Relaxed structures: amorphous Ge31Si19Ga14Te36

A learned potential made each cell by melting and quenching, and DFT then relaxed it at 0 K.

A cell of the glass, with its volume free (14 Ga, 31 Ge, 19 Si and 36 Te atoms), relaxed in r2SCAN+rVV10:
100
Lattice="14.0475 0 0 0 14.0475 0 0 0 14.0475" pbc="T T T"
Ga 0.836 1.366 0.232
Te 11.087 10.641 0.192
Te 4.409 6.881 0.252
Ge 11.025 0.394 0.412
Ga 9.375 8.53 0.401
Te 2.863 12.263 0.353
Te 11.267 3.072 0.852
Ga 1.383 10.164 1.056
Ga 5.595 9.016 1.193
Ge 13.441 11.607 1.375
Ga 7.204 0.666 1.773
Te 7.139 3.249 1.802
Te 13.392 6.833 1.913
Ge 7.77 8.71 2.253
Te 9.471 13.265 2.269
Te 2.315 4.267 2.46
Ge 3.559 6.58 2.687
Te 0.785 1.22 2.813
Ge 2.119 8.649 2.841
Te 9.437 5.36 3.096
Ga 12.691 2.717 3.215
Te 4.302 10.023 3.443
Ga 11.388 6.966 3.536
Te 7.438 11.054 3.5
Ge 0.029 4.878 3.591
Te 10.58 9.414 3.736
Te 5.535 13.934 3.696
Te 13.14 12.503 3.785
Ge 3.824 2.164 3.876
Si 7.86 7.106 3.983
Ge 5.84 3.626 4.074
Ge 5.623 6.085 4.192
Si 0.746 8.784 4.787
Ge 12.834 10.15 4.844
Ga 9.714 13.962 4.91
Te 11.107 2.123 5.218
Ge 0.431 6.516 5.456
Ge 7.275 0.418 5.653
Te 2.55 12.317 5.669
Si 8.886 8.318 5.812
Te 0.647 2.508 6.024
Ge 7.974 10.515 6.034
Ga 4.401 9.214 6.143
Te 11.954 6.32 6.171
Te 7.043 2.977 6.337
Ge 3.345 2.704 6.381
Ge 4.89 6.755 6.435
Si 9.902 11.968 6.438
Ge 2.053 9.845 6.47
Si 11.7 10.453 6.924
Si 10.749 8.336 7.323
Ge 5.902 10.723 7.37
Ge 3.648 4.934 7.504
Ga 6.23 13.181 7.527
Ge 1.436 5.902 7.56
Te 7.296 7.013 7.709
Te 13.403 13.599 7.896
Ga 2.064 13.304 7.956
Ge 0.275 3.857 8.223
Si 3.168 1.314 8.398
Te 10.084 4.368 8.381
Te 9.308 13.558 8.421
Si 13.106 11.13 8.641
Si 1.052 9.85 8.679
Ga 6.782 9.306 9.177
Si 1.047 7.511 9.306
Si 12.381 4.443 9.502
Te 5.159 0.292 9.614
Si 1.476 2.368 9.702
Si 8.825 6.133 9.704
Si 10.132 8.12 9.66
Te 2.906 11.354 9.735
Ga 3.984 5.046 9.948
Ge 13.735 0.845 10.235
Te 6.239 3.739 10.2
Ge 8.79 10.088 10.377
Te 3.303 7.562 10.463
Si 13.367 6.351 10.572
Si 9.837 12.259 10.587
Ge 12.125 11.533 10.749
Ge 12.187 2.593 11.026
Te 9.627 2.238 11.177
Ge 2.436 3.712 11.406
Si 11.618 7.65 11.441
Te 6.407 7.722 11.539
Ge 7.808 5.4 11.796
Ge 13.712 13.023 11.777
Ga 1.719 11.79 12.095
Si 12.355 9.71 12.251
Ge 9.465 14.014 12.462
Te 0.791 9.258 12.64
Ge 8.05 9.48 12.625
Te 0.605 5.315 12.651
Ge 6.027 3.257 13.04
Te 6.872 0.421 13.14
Te 3.233 1.829 13.075
Ge 13.334 3.022 13.201
Te 10.531 6.419 13.362
Te 6.098 10.984 13.519
Si 13.292 13.599 14.019

A cell of the glass, with its volume free (14 Ga, 31 Ge, 19 Si and 36 Te atoms), relaxed in r2SCAN+rVV10:
100
Lattice="14.1031 0 0 0 14.1031 0 0 0 14.1031" pbc="T T T"
Ge 3.006 3.066 0.161
Si 10.867 4.453 0.36
Te 7.543 1.32 0.745
Ga 1.696 13.299 0.688
Ge 12.372 6.223 0.868
Ga 11.939 2.388 1.114
Te 8.428 4.758 1.102
Ge 5.994 8.085 1.408
Ge 0.465 5.251 1.451
Ge 3.879 6.741 1.617
Ge 1.942 1.427 1.688
Ge 12.126 11.199 1.886
Te 4.638 4.26 2.024
Ge 0.026 2.937 2.139
Si 7.914 6.882 2.377
Te 2.08 11.111 2.398
Si 5.583 11.776 2.4
Te 9.773 8.63 2.763
Si 1.687 6.646 3.027
Si 11.796 7.022 3.005
Ge 6.327 1.032 3.108
Te 10.414 1.332 3.056
Ge 3.71 0.935 3.425
Ge 11.872 13.257 3.391
Te 5.794 9.562 3.531
Si 13.882 10.545 3.481
Ge 3.779 12.603 3.701
Te 7.564 12.807 3.665
Ge 13.894 8.14 3.752
Te 0.128 0.118 4.34
Ge 13.834 2.698 4.532
Te 10.738 5.354 4.637
Te 7.431 2.68 4.812
Te 7.014 6.55 4.768
Ga 4.846 5.116 5.006
Ga 11.48 2.803 5.066
Si 2.498 5.62 5.06
Te 10.769 12.1 5.467
Ge 13.186 11.22 5.746
Ge 3.373 1.652 5.779
Ge 1.61 3.432 5.91
Ge 4.225 11.986 6.045
Si 13.754 7.655 6.094
Si 5.306 3.033 6.189
Ga 6.748 12.143 6.19
Si 1.815 7.195 6.671
Te 2.67 9.821 6.678
Ga 12.098 6.058 6.807
Ga 0.299 13.015 6.841
Ge 2.689 13.641 7.082
Te 7.334 9.845 7.231
Ge 13.063 9.483 7.44
Te 7.707 0.009 7.527
Te 10.442 2.822 7.458
Te 9.8 7.043 7.989
Si 0.665 3.301 8.129
Ge 12.535 4.215 8.305
Te 5.143 7.071 8.341
Te 12.51 0.029 8.463
Te 5.905 3.053 8.727
Si 11.313 8.832 8.916
Te 1.244 7.04 9.149
Ge 5.744 10.76 9.193
Ge 3.624 9.28 9.293
Te 0.303 10.749 9.32
Si 2.609 0.091 9.403
Ga 0.537 1.251 9.404
Te 10.115 10.922 9.528
Si 1.888 4.619 9.606
Ga 6.446 13.164 9.594
Ga 4.265 4.949 9.694
Ge 4.753 0.886 9.96
Ge 12.319 12.167 10.262
Ga 8.885 6.071 10.456
Ga 6.716 7.136 10.478
Ge 12.362 4.922 10.698
Ge 12.11 7.414 10.78
Te 8.767 3.529 10.949
Te 2.857 12.206 10.961
Te 8.291 14.019 11.27
Te 7.04 9.621 11.376
Ge 0.524 4.385 11.568
Te 0.318 1.756 12.06
Si 10.92 3.683 12.205
Te 5.339 5.415 12.163
Te 9.964 7.748 12.331
Te 14.051 8.223 12.256
Ga 11.61 13.161 12.519
Te 4.677 1.552 12.633
Ge 11.85 1.513 12.88
Te 3.188 9.057 12.873
Ge 3.71 13.213 13.274
Si 3.392 6.592 13.376
Si 1.699 5.027 13.521
Si 5.585 9.594 13.543
Si 7.708 13.165 13.57
Te 9.805 11.828 13.944
Te 13.669 12.028 13.895
Ge 12.016 8.523 14.02
Ga 5.695 11.951 14.088

A cell of the glass, with its volume free (14 Ga, 31 Ge, 19 Si and 36 Te atoms), relaxed in r2SCAN+rVV10:
100
Lattice="14.1425 0 0 0 14.1425 0 0 0 14.1425" pbc="T T T"
Ga 1.338 0.859 0.428
Si 5.723 0.193 0.537
Ge 11.443 1.119 0.531
Si 7.728 3.548 0.505
Ge 7.87 13.327 0.504
Te 11.517 3.745 0.608
Te 0.888 5.082 1.012
Ga 0.657 7.728 1.114
Ge 7.515 10.853 1.054
Ge 3.394 4.371 1.153
Te 12.957 11.698 1.162
Ge 7.196 5.78 1.365
Ge 13.416 0.106 1.555
Ge 3.151 10.642 1.81
Ge 9.5 0.402 1.897
Te 12.515 8.41 2.122
Te 2.817 2.034 2.357
Si 8.707 2.62 2.476
Te 4.915 6.041 2.672
Ga 5.139 0.637 2.784
Te 9.475 10.489 3.034
Te 5.575 10.674 3.031
Te 9.158 6.39 3.067
Ge 10.699 3.968 3.208
Te 2.157 8.362 3.209
Si 6.647 2.373 3.645
Te 1.83 12.086 3.643
Si 9.664 12.954 3.719
Te 13.287 2.66 3.853
Ge 1.823 5.69 4.029
Ge 13.8 0.033 4.097
Si 5.476 12.904 4.273
Ge 13.852 9.077 4.422
Ga 5.932 4.423 4.594
Te 13.426 6.305 4.62
Ge 7.737 13.155 5.126
Si 7.86 5.714 5.203
Te 11.603 13.023 5.309
Ge 7.634 1.369 5.615
Ga 8.648 9.646 5.63
Ga 3.544 12.406 5.608
Te 2.503 2.819 5.898
Te 6.805 7.834 6.033
Te 10.129 2.307 6.134
Ga 13.717 3.085 6.347
Te 10.984 8.57 6.449
Ge 4.328 4.631 6.469
Te 2.879 6.792 6.506
Si 9.099 4.61 6.919
Ge 8.134 11.632 7.005
Ge 13.419 5.373 7.082
Te 4.194 10.193 7.173
Ge 11.064 6.021 7.492
Ge 3.112 13.744 7.586
Ge 7.191 1.273 8.009
Si 2.19 1.703 8.137
Te 13.824 1.209 8.171
Si 6.096 11.532 8.242
Ga 9.621 0.618 8.393
Te 0.386 8.883 8.396
Ga 1.142 6.218 8.519
Ge 7.427 3.747 8.556
Ge 5.353 13.797 8.621
Si 5.111 4.328 8.74
Ge 9.904 12.255 8.718
Ga 10.743 9.897 8.855
Te 1.529 12.388 9.217
Ge 2.728 9.975 9.641
Ge 3.812 2.557 9.754
Te 8.354 8.455 9.866
Te 4.68 6.577 10.004
Si 12.508 8.644 9.96
Te 11.439 6.316 10.066
Te 10.725 2.292 10.283
Ge 6.883 10.682 10.357
Si 8.294 3.017 10.644
Ge 4.799 0.453 10.843
Ge 2.079 6.212 10.899
Si 8.7 12.137 10.88
Ga 2.247 0.017 11.241
Te 12.56 12.988 11.21
Ge 2.653 3.814 11.484
Si 6.928 1.412 11.661
Te 0.738 2.13 12.235
Ga 5.904 5.748 12.294
Ge 12.91 9.038 12.301
Ga 10.774 0.492 12.372
Te 8.511 4.818 12.435
Ga 9.12 8.317 12.403
Te 5.214 10.554 12.418
Si 8.423 13.911 12.358
Si 12.233 11.242 12.947
Si 4.77 13.098 12.896
Te 1.247 8.96 13.007
Te 9.66 10.863 12.962
Ge 4.451 3.955 13.149
Te 11.271 7.209 13.354
Te 2.328 12.707 13.52
Si 6.047 2.262 13.631
Te 6.773 7.845 13.816

A cell of the glass, with its volume free (14 Ga, 31 Ge, 19 Si and 36 Te atoms), relaxed in r2SCAN+rVV10:
100
Lattice="14.0371 0 0 0 14.0371 0 0 0 14.0371" pbc="T T T"
Ge 11.865 1.225 0.049
Ga 5.488 1.012 0.092
Ge 5.487 6.165 0.065
Ga 11.317 11.022 0.208
Si 1.85 0.191 0.318
Te 7.716 2.372 0.415
Te 12.879 4.917 0.647
Ga 8.444 8.949 0.735
Si 3.388 1.871 0.811
Te 8.718 11.627 0.908
Ge 9.625 0.666 1.197
Ge 3.253 5.857 1.328
Ga 0.837 6.593 1.318
Ge 13.85 0.863 1.478
Ge 1.411 10.351 1.491
Te 5.346 12.675 1.576
Ge 10.31 5.029 1.806
Ge 2.653 12.511 1.811
Te 7.239 5.622 1.935
Te 12.968 10.958 2.451
Si 8.002 7.884 2.901
Ga 2.875 2.375 3.101
Te 0.33 2.805 3.119
Te 4.524 8.537 3.081
Si 13.747 13.31 3.303
Te 10.494 7.272 3.443
Ge 9.34 1.414 3.603
Te 4.005 4.712 3.633
Ge 2.094 9.289 3.573
Te 0.326 7.338 3.852
Si 5.622 13.82 3.969
Te 6.778 2.102 4.11
Te 10.832 3.549 4.145
Si 1.924 12.892 4.116
Ge 3.462 0.625 4.648
Te 8.885 11.27 4.611
Ga 2.071 5.744 5.087
Ga 9.939 13.707 5.218
Ge 7.427 8.115 5.33
Si 2.349 10.896 5.338
Te 12.504 13.914 5.362
Ga 6.537 12.226 5.517
Si 5.102 8.597 5.588
Te 7.453 5.568 5.681
Ge 10.149 5.729 5.775
Si 4.588 10.808 6.109
Te 0.692 4.01 6.37
Te 12.724 9.791 6.389
Ge 9.256 9.421 6.609
Te 3.335 7.249 6.913
Ge 3.896 1.282 6.972
Ga 6.312 1.614 7.023
Ge 12.686 7.051 7.12
Si 0.899 10.737 7.197
Ge 0.795 13.166 7.316
Si 7.255 13.505 7.465
Si 9.502 13.972 7.563
Ge 2.868 3.419 7.698
Te 11.655 3.557 8.139
Ge 4.708 5.265 8.244
Si 3.018 13.465 8.284
Si 4.262 11.461 8.354
Te 7.578 3.406 8.458
Si 9.696 2.016 8.663
Ge 7.879 10.104 8.722
Te 6.704 7.765 8.804
Ga 10.947 12.547 8.795
Ga 11.522 10.157 8.884
Te 0.581 6.849 9.099
Te 10.855 7.522 9.139
Ge 6.401 12.036 9.11
Ge 13.193 13.586 9.125
Ga 1.285 9.445 9.234
Ge 13.124 1.934 9.743
Si 3.491 9.992 10.036
Te 1.686 2.82 10.063
Ge 2.894 0.478 10.413
Ga 5.121 8.312 10.739
Te 3.679 6.071 10.75
Te 13.378 10.22 10.95
Ge 9.906 1.954 11.051
Ge 12.762 7.211 11.105
Te 9.085 9.735 11.075
Si 13.738 12.739 11.299
Te 9.914 13.349 11.32
Te 5.45 0.997 11.359
Si 5.951 12.529 11.416
Ge 7.894 3.26 11.782
Ge 12.139 2.543 11.939
Ge 11.913 5.016 12.133
Te 9.318 5.471 12.196
Te 3.612 11.394 12.225
Si 1.815 13.331 12.183
Ge 5.168 4.372 12.263
Ga 8.027 11.709 12.413
Ge 12.016 13.039 12.983
Te 6.013 8.63 13.342
Te 2.696 3.892 13.517
Te 1.13 8.609 13.661
Te 10.92 8.455 13.91

A cell of the glass, with its volume free (14 Ga, 31 Ge, 19 Si and 36 Te atoms), relaxed in r2SCAN+rVV10:
100
Lattice="14.1187 0 0 0 14.1187 0 0 0 14.1187" pbc="T T T"
Si 0.97 8.296 0.335
Te 4.244 4.205 0.353
Ga 13.72 4.85 0.383
Ga 5.669 6.278 0.462
Ge 6.92 11.786 0.584
Te 12.03 2.791 1.044
Ga 7.952 9.608 1.047
Si 13.611 9.888 1.318
Te 10.576 12.387 1.362
Ge 8.151 13.664 1.558
Ge 6.67 1.523 1.712
Te 1.524 6.197 1.653
Si 6.04 8.202 1.756
Si 4.185 9.539 1.804
Ge 11.809 8.346 1.902
Ga 13.652 0.893 1.999
Ge 3.168 13.124 2.118
Ge 5.091 11.667 2.159
Ge 4.076 1.295 2.51
Ge 8.812 4.993 2.468
Si 9.583 8.92 2.747
Te 1.414 2.342 3.052
Ga 10.996 4.127 3.054
Ge 13.839 11.167 3.393
Te 7.811 2.906 3.647
Si 1.969 11.797 3.692
Te 2.658 9.307 3.801
Te 12.386 13.492 3.79
Ge 8.613 6.952 3.855
Si 6.337 7.762 4.014
Te 12.836 7.256 4.068
Te 8.002 13.193 4.167
Si 6.041 11.604 4.375
Te 5.025 5.616 4.839
Te 10.172 10.381 4.782
Ga 12.727 9.684 5.029
Te 4.906 1.254 5.071
Te 12.2 3.76 5.25
Ga 1.799 1.073 5.379
Si 6.339 9.539 5.586
Si 2.355 12.837 5.708
Si 4.693 12.936 5.762
Si 9.003 6.49 6.178
Te 13.262 0.542 6.322
Ga 8.592 8.948 6.456
Te 0.901 6.73 6.701
Ge 6.803 5.719 6.84
Ge 2.331 2.994 6.879
Ga 3.132 5.384 6.865
Ga 10.724 4.99 7.088
Ge 4.54 8.967 7.148
Ge 1.779 9.269 7.259
Ga 0.567 12.545 7.26
Te 6.679 3.117 7.527
Te 13.063 10.438 7.539
Si 5.482 12.784 7.922
Te 7.915 13.466 8.123
Si 5.78 7.284 8.356
Ge 4.17 2.485 8.479
Te 10.083 2.708 8.5
Te 0.298 2.928 8.625
Te 9.57 9.444 8.912
Ge 4.967 10.693 8.924
Ge 0.061 5.545 8.966
Te 11.813 6.434 9.009
Si 4.022 6.002 9.081
Ge 4.352 0.181 9.345
Te 1.761 13.432 9.675
Ga 7.866 3.55 9.837
Si 1.583 9.199 9.76
Te 11.935 13.605 9.752
Ge 7.363 8.166 9.933
Ge 8.477 11.674 9.918
Ge 2.919 11.095 10.238
Te 4.254 3.995 10.612
Ge 11.602 2.046 10.739
Te 8.617 5.976 10.678
Ge 2.704 7.231 10.657
Ge 6.56 10.434 10.781
Te 13.472 9.793 11.055
Si 0.777 5.97 11.262
Si 10.099 12.856 11.253
Si 5.398 0.093 11.535
Ge 7.034 1.97 11.615
Te 0.556 3.731 12.337
Te 9.419 0.915 12.429
Te 4.658 7.81 12.383
Ga 13.761 7.615 12.574
Ge 3.276 11.403 12.618
Ge 5.701 11.943 12.561
Te 9.373 9.177 12.917
Te 3.642 1.194 12.957
Ge 10.689 11.411 13.098
Ge 13.13 11.203 13.454
Te 13.936 13.795 13.654
Ge 3.046 9.327 13.848
Ge 6.531 3.02 13.873
Ga 2.394 13.202 13.94
Te 8.151 5.201 14.026
Te 11.722 6.589 13.972

A cell of the glass, with its volume free (14 Ga, 31 Ge, 19 Si and 36 Te atoms), relaxed in r2SCAN+rVV10:
100
Lattice="14.0022 0 0 0 14.0022 0 0 0 14.0022" pbc="T T T"
Ga 1.919 3.364 0.117
Ge 13.646 7.386 0.168
Ga 11.936 5.703 0.301
Ge 10.219 10.059 0.309
Te 9.997 1.964 0.464
Te 3.216 8.188 0.509
Te 12.496 13.481 0.814
Ge 8.685 11.968 0.921
Te 6.586 8.328 1.179
Si 9.079 8.127 1.273
Si 0.155 3.333 1.834
Te 7.184 4.078 1.842
Si 1.338 7.236 1.847
Ge 13.238 11.059 1.815
Te 3.772 4.311 1.924
Ga 2.161 0.104 2.078
Te 1.935 11.398 2.303
Te 5.702 11.753 2.327
Si 13.972 1.024 2.381
Ge 10.354 12.94 2.525
Ga 6.229 0.271 2.585
Te 11.851 4.182 2.56
Ge 8.347 1.782 2.694
Si 1.509 5.02 2.76
Ge 9.01 7.597 3.626
Si 11.625 11.309 3.731
Te 3.9 1.243 3.753
Ga 7.778 5.489 4.041
Ge 1.544 8.244 4.139
Ge 10.167 0.87 4.165
Te 11.71 7.59 4.201
Ge 12.653 0.949 4.315
Te 4.272 8.407 4.589
Ga 5.814 10.705 4.693
Ge 1.419 11.908 4.893
Ge 13.086 12.666 5.046
Ga 12.562 5.116 5.119
Ge 7.916 9.358 5.056
Te 1.31 5.766 5.201
Te 5.542 4.959 5.304
Te 9.433 3.956 5.399
Ge 10.057 10.495 5.489
Ge 3.178 13.496 5.627
Te 0.164 2.443 5.719
Ge 1.284 9.774 6.137
Te 6.904 0.454 6.408
Si 5.147 12.324 6.45
Ga 9.742 0.636 6.628
Ge 11.277 8.618 6.588
Ga 7.35 4.338 7.081
Ga 3.395 8.901 7.061
Ge 1.982 0.917 7.252
Te 3.157 3.286 7.334
Si 12.701 12.176 7.329
Si 11.677 4.573 7.386
Te 7.292 8.627 7.539
Ge 13.225 9.856 7.502
Te 10.122 12.112 7.625
Ge 10.583 6.665 8.013
Si 8.217 6.353 8.181
Si 6.925 2.266 8.264
Ge 10.725 2.407 8.284
Te 4.477 10.843 8.46
Ge 0.066 13.774 8.472
Te 2.813 6.895 8.569
Te 13.867 4.491 8.794
Ga 4.763 2.552 9.228
Te 3.669 0.131 9.429
Ge 12.57 1.349 9.664
Si 8.745 2.33 9.75
Ge 13.309 9.042 9.844
Te 7.281 12.575 10.084
Ge 11.507 7.34 10.186
Ge 1.626 8.39 10.409
Si 7.91 6.313 10.511
Ge 1.435 13.163 10.474
Te 11.169 13.32 10.72
Ga 2.498 10.773 10.842
Si 8.888 0.293 10.949
Si 13.047 5.666 10.86
Te 5.674 7.444 11.036
Ge 7.918 4.018 11.303
Te 5.38 3.456 11.558
Ge 5.299 13.507 11.636
Si 9.639 7.383 11.722
Te 0.34 1.265 11.751
Te 9.041 9.864 11.889
Te 13.521 10.773 11.913
Te 2.408 4.905 12.036
Si 0.733 6.808 12.068
Te 12.118 3.868 12.351
Ga 6.489 9.286 12.709
Te 4.445 11.13 12.711
Ge 8.632 0 13.339
Ga 8.697 4.232 13.64
Ge 4.563 5.958 13.566
Te 2.785 0.875 13.659
Si 9.739 6.395 13.859
Te 6.22 0.89 13.964
Si 12.595 9.566 13.952
